Relaxed structures: Fm-3m Al(100) on I4/mmm Hf3Te2(001)

17 cells of Al(100) on 10 of Hf3Te2(001), with [053] along [3-10]; the film is strained by +0.4% and +0.4% in the plane and −0.2% along its normal. The learned potential PET-MAD placed the film on the substrate, for up to three pairs of terminations. DFT then relaxed up to 6 Å on each side of the interface, with the rest of the substrate held and the rest of the film rigid, and the same atoms of each slab alone.

The interface (Al102Hf60Te40), relaxed in r2SCAN+rVV10:
202
Lattice="3.6801 11.0402 0 -11.0402 3.6801 0 0 0 43.2" pbc="T T F"
Te -5.515 1.838 7.559
Te -1.835 1.838 7.559
Te -9.195 5.519 7.559
Te -5.515 5.519 7.559
Te -1.835 5.519 7.559
Te -9.195 9.198 7.559
Te -5.515 9.198 7.559
Te -1.835 9.198 7.559
Te 1.845 9.198 7.559
Te -5.515 12.879 7.559
Hf -11.038 3.678 8.881
Hf -7.358 3.678 8.881
Hf -3.678 3.678 8.881
Hf 0.002 3.678 8.881
Hf -7.358 7.358 8.881
Hf -3.678 7.358 8.881
Hf 0.002 7.358 8.881
Hf -7.358 11.038 8.881
Hf -3.678 11.038 8.881
Hf 0.002 11.038 8.881
Hf -5.518 1.838 10.565
Hf -1.838 1.838 10.565
Hf -9.198 5.518 10.565
Hf -5.518 5.518 10.565
Hf -1.838 5.518 10.565
Hf -9.198 9.198 10.565
Hf -5.518 9.198 10.565
Hf -1.838 9.198 10.565
Hf 1.842 9.198 10.565
Hf -5.518 12.878 10.565
Hf 0 0 12.265
Hf -7.36 3.68 12.265
Hf -3.68 3.68 12.265
Hf 0 3.68 12.265
Hf -7.36 7.36 12.265
Hf -3.68 7.36 12.265
Hf 0 7.36 12.265
Hf -7.36 11.04 12.265
Hf -3.68 11.04 12.265
Hf 0 11.04 12.265
Te -5.52 1.84 13.58
Te -1.84 1.84 13.58
Te -9.2 5.52 13.58
Te -5.52 5.52 13.58
Te -1.84 5.52 13.58
Te 1.84 5.52 13.58
Te -5.52 9.2 13.58
Te -1.84 9.2 13.58
Te 1.84 9.2 13.58
Te -5.52 12.88 13.58
Te 0 0 16.663
Te -7.36 3.68 16.663
Te -3.68 3.68 16.663
Te 0 3.68 16.663
Te -7.36 7.36 16.663
Te -3.68 7.36 16.663
Te 0 7.36 16.663
Te -7.36 11.04 16.663
Te -3.68 11.04 16.663
Te 0 11.04 16.663
Hf -5.52 1.84 17.978
Hf -1.84 1.84 17.978
Hf -9.2 5.52 17.978
Hf -5.52 5.52 17.978
Hf -1.84 5.52 17.978
Hf 1.84 5.52 17.978
Hf -5.52 9.2 17.978
Hf -1.84 9.2 17.978
Hf 1.84 9.2 17.978
Hf -5.52 12.88 17.978
Hf 0.002 0.003 19.679
Hf -7.362 3.68 19.677
Hf -3.681 3.678 19.682
Hf 0.003 3.679 19.68
Hf -7.359 7.357 19.679
Hf -3.683 7.356 19.684
Hf 0.004 7.358 19.684
Hf -7.359 11.04 19.682
Hf -3.685 11.042 19.683
Hf 0.001 11.045 19.684
Hf -5.524 1.843 21.402
Hf -1.837 1.843 21.402
Hf -9.198 5.519 21.391
Hf -5.524 5.515 21.398
Hf -1.839 5.514 21.406
Hf -9.195 9.196 21.402
Hf -5.524 9.198 21.405
Hf -1.842 9.201 21.407
Hf 1.845 9.204 21.404
Hf -5.522 12.884 21.398
Te -11.035 3.684 22.71
Te -7.364 3.682 22.709
Te -3.683 3.679 22.711
Te 0.006 3.675 22.71
Te -7.362 7.354 22.71
Te -3.685 7.356 22.706
Te 0.003 7.358 22.704
Te -7.358 11.041 22.711
Te -3.684 11.045 22.709
Te 0.002 11.044 22.706
Al 0.722 3.23 25.796
Al -2.102 3.446 25.816
Al -4.936 3.672 25.807
Al -7.75 3.894 25.797
Al -10.544 4.122 25.797
Al 0.958 6.043 25.797
Al -1.883 6.233 25.789
Al -4.728 6.454 25.798
Al -7.527 6.69 25.796
Al 1.167 8.897 25.79
Al -1.693 9.091 25.771
Al -4.532 9.288 25.804
Al -7.303 9.513 25.817
Al 1.359 11.719 25.805
Al -1.487 11.935 25.8
Al -4.308 12.129 25.799
Al -7.08 12.348 25.807
Al -0.59 4.759 27.847
Al -3.409 4.974 27.848
Al 2.432 7.359 27.846
Al -0.379 7.575 27.814
Al -3.19 7.783 27.823
Al -0.169 10.385 27.823
Al -2.981 10.597 27.827
Al -0.808 1.944 27.861
Al -3.631 2.158 27.853
Al -6.448 2.374 27.856
Al -6.227 5.187 27.862
Al -9.038 5.406 27.867
Al -6.007 7.996 27.855
Al -8.821 8.217 27.858
Al 2.649 10.174 27.851
Al -5.792 10.818 27.854
Al -5.578 13.636 27.863
Al 0.702 3.246 29.893
Al -2.111 3.461 29.891
Al -4.925 3.673 29.892
Al -7.74 3.888 29.893
Al -10.558 4.107 29.893
Al 0.914 6.062 29.89
Al -1.893 6.279 29.889
Al -4.703 6.491 29.891
Al -7.521 6.705 29.893
Al 1.127 8.87 29.889
Al -1.678 9.084 29.888
Al -4.486 9.3 29.89
Al -7.307 9.52 29.891
Al 1.346 11.68 29.891
Al -1.463 11.892 29.89
Al -4.274 12.111 29.891
Al -7.095 12.333 29.892
Al -0.813 1.942 31.898
Al -3.627 2.159 31.898
Al -6.441 2.376 31.898
Al -0.597 4.757 31.898
Al -3.411 4.973 31.898
Al -6.225 5.19 31.898
Al -9.039 5.406 31.898
Al 2.434 7.354 31.898
Al -0.38 7.571 31.898
Al -3.194 7.787 31.898
Al -6.009 8.004 31.898
Al -8.823 8.22 31.898
Al 2.65 10.169 31.898
Al -0.164 10.385 31.898
Al -2.978 10.601 31.898
Al -5.792 10.818 31.898
Al -5.576 13.632 31.898
Al 0.7 3.24 33.906
Al -2.114 3.457 33.906
Al -4.928 3.673 33.906
Al -7.742 3.889 33.906
Al -10.556 4.106 33.906
Al 0.917 6.054 33.906
Al -1.898 6.271 33.906
Al -4.712 6.487 33.906
Al -7.526 6.704 33.906
Al 1.133 8.868 33.906
Al -1.681 9.085 33.906
Al -4.495 9.301 33.906
Al -7.309 9.518 33.906
Al 1.35 11.682 33.906
Al -1.465 11.899 33.906
Al -4.279 12.116 33.906
Al -7.093 12.332 33.906
Al -0.815 1.939 35.93
Al -3.629 2.156 35.93
Al -6.444 2.372 35.93
Al -0.599 4.753 35.93
Al -3.413 4.97 35.93
Al -6.227 5.186 35.93
Al -9.041 5.403 35.93
Al 2.432 7.351 35.93
Al -0.382 7.567 35.93
Al -3.196 7.784 35.93
Al -6.011 8.001 35.93
Al -8.825 8.217 35.93
Al 2.648 10.165 35.93
Al -0.166 10.382 35.93
Al -2.98 10.598 35.93
Al -5.794 10.815 35.93
Al -5.578 13.629 35.93

The strained slab of Fm-3m Al(100) alone (Al102), relaxed in r2SCAN+rVV10:
102
Lattice="3.6801 11.0402 0 -11.0402 3.6801 0 0 0 24" pbc="T T F"
Al 0.703 3.244 6.894
Al -2.111 3.46 6.894
Al -4.926 3.677 6.894
Al -7.74 3.893 6.894
Al -10.554 4.11 6.894
Al 0.919 6.058 6.894
Al -1.895 6.274 6.894
Al -4.709 6.491 6.894
Al -7.523 6.707 6.894
Al 1.136 8.872 6.894
Al -1.678 9.088 6.894
Al -4.493 9.305 6.894
Al -7.307 9.521 6.894
Al 1.352 11.686 6.894
Al -1.462 11.903 6.894
Al -4.276 12.119 6.894
Al -7.09 12.336 6.894
Al -0.813 1.945 8.962
Al -3.627 2.161 8.962
Al -6.441 2.378 8.962
Al -0.596 4.759 8.962
Al -3.41 4.976 8.962
Al -6.225 5.192 8.962
Al -9.039 5.409 8.962
Al 2.434 7.357 8.962
Al -0.38 7.573 8.962
Al -3.194 7.79 8.962
Al -6.008 8.006 8.962
Al -8.822 8.223 8.962
Al 2.651 10.171 8.962
Al -0.163 10.387 8.962
Al -2.977 10.604 8.962
Al -5.792 10.82 8.962
Al -5.575 13.635 8.962
Al 0.703 3.244 11.016
Al -2.111 3.46 11.016
Al -4.925 3.677 11.016
Al -7.74 3.893 11.016
Al -10.554 4.11 11.016
Al 0.919 6.058 11.016
Al -1.895 6.275 11.016
Al -4.709 6.491 11.016
Al -7.523 6.708 11.016
Al 1.136 8.872 11.016
Al -1.678 9.089 11.016
Al -4.492 9.305 11.016
Al -7.307 9.522 11.016
Al 1.352 11.687 11.016
Al -1.462 11.903 11.016
Al -4.276 12.119 11.016
Al -7.09 12.336 11.016
Al -0.812 1.945 13.008
Al -3.626 2.162 13.008
Al -6.441 2.378 13.008
Al -0.596 4.759 13.008
Al -3.41 4.976 13.008
Al -6.224 5.192 13.008
Al -9.038 5.409 13.008
Al 2.435 7.357 13.008
Al -0.379 7.574 13.008
Al -3.193 7.79 13.008
Al -6.008 8.007 13.008
Al -8.822 8.223 13.008
Al 2.651 10.171 13.008
Al -0.163 10.388 13.008
Al -2.977 10.604 13.008
Al -5.791 10.821 13.008
Al -5.575 13.635 13.008
Al 0.701 3.243 15.016
Al -2.113 3.459 15.016
Al -4.927 3.676 15.016
Al -7.741 3.892 15.016
Al -10.556 4.109 15.016
Al 0.918 6.057 15.016
Al -1.897 6.273 15.016
Al -4.711 6.49 15.016
Al -7.525 6.706 15.016
Al 1.134 8.871 15.016
Al -1.68 9.088 15.016
Al -4.494 9.304 15.016
Al -7.308 9.521 15.016
Al 1.351 11.685 15.016
Al -1.464 11.902 15.016
Al -4.278 12.118 15.016
Al -7.092 12.335 15.016
Al -0.814 1.942 17.04
Al -3.628 2.159 17.04
Al -6.443 2.375 17.04
Al -0.598 4.756 17.04
Al -3.412 4.973 17.04
Al -6.226 5.189 17.04
Al -9.04 5.406 17.04
Al 2.433 7.354 17.04
Al -0.381 7.57 17.04
Al -3.195 7.787 17.04
Al -6.01 8.003 17.04
Al -8.824 8.22 17.04
Al 2.649 10.168 17.04
Al -0.165 10.384 17.04
Al -2.979 10.601 17.04
Al -5.793 10.817 17.04
Al -5.577 13.632 17.04
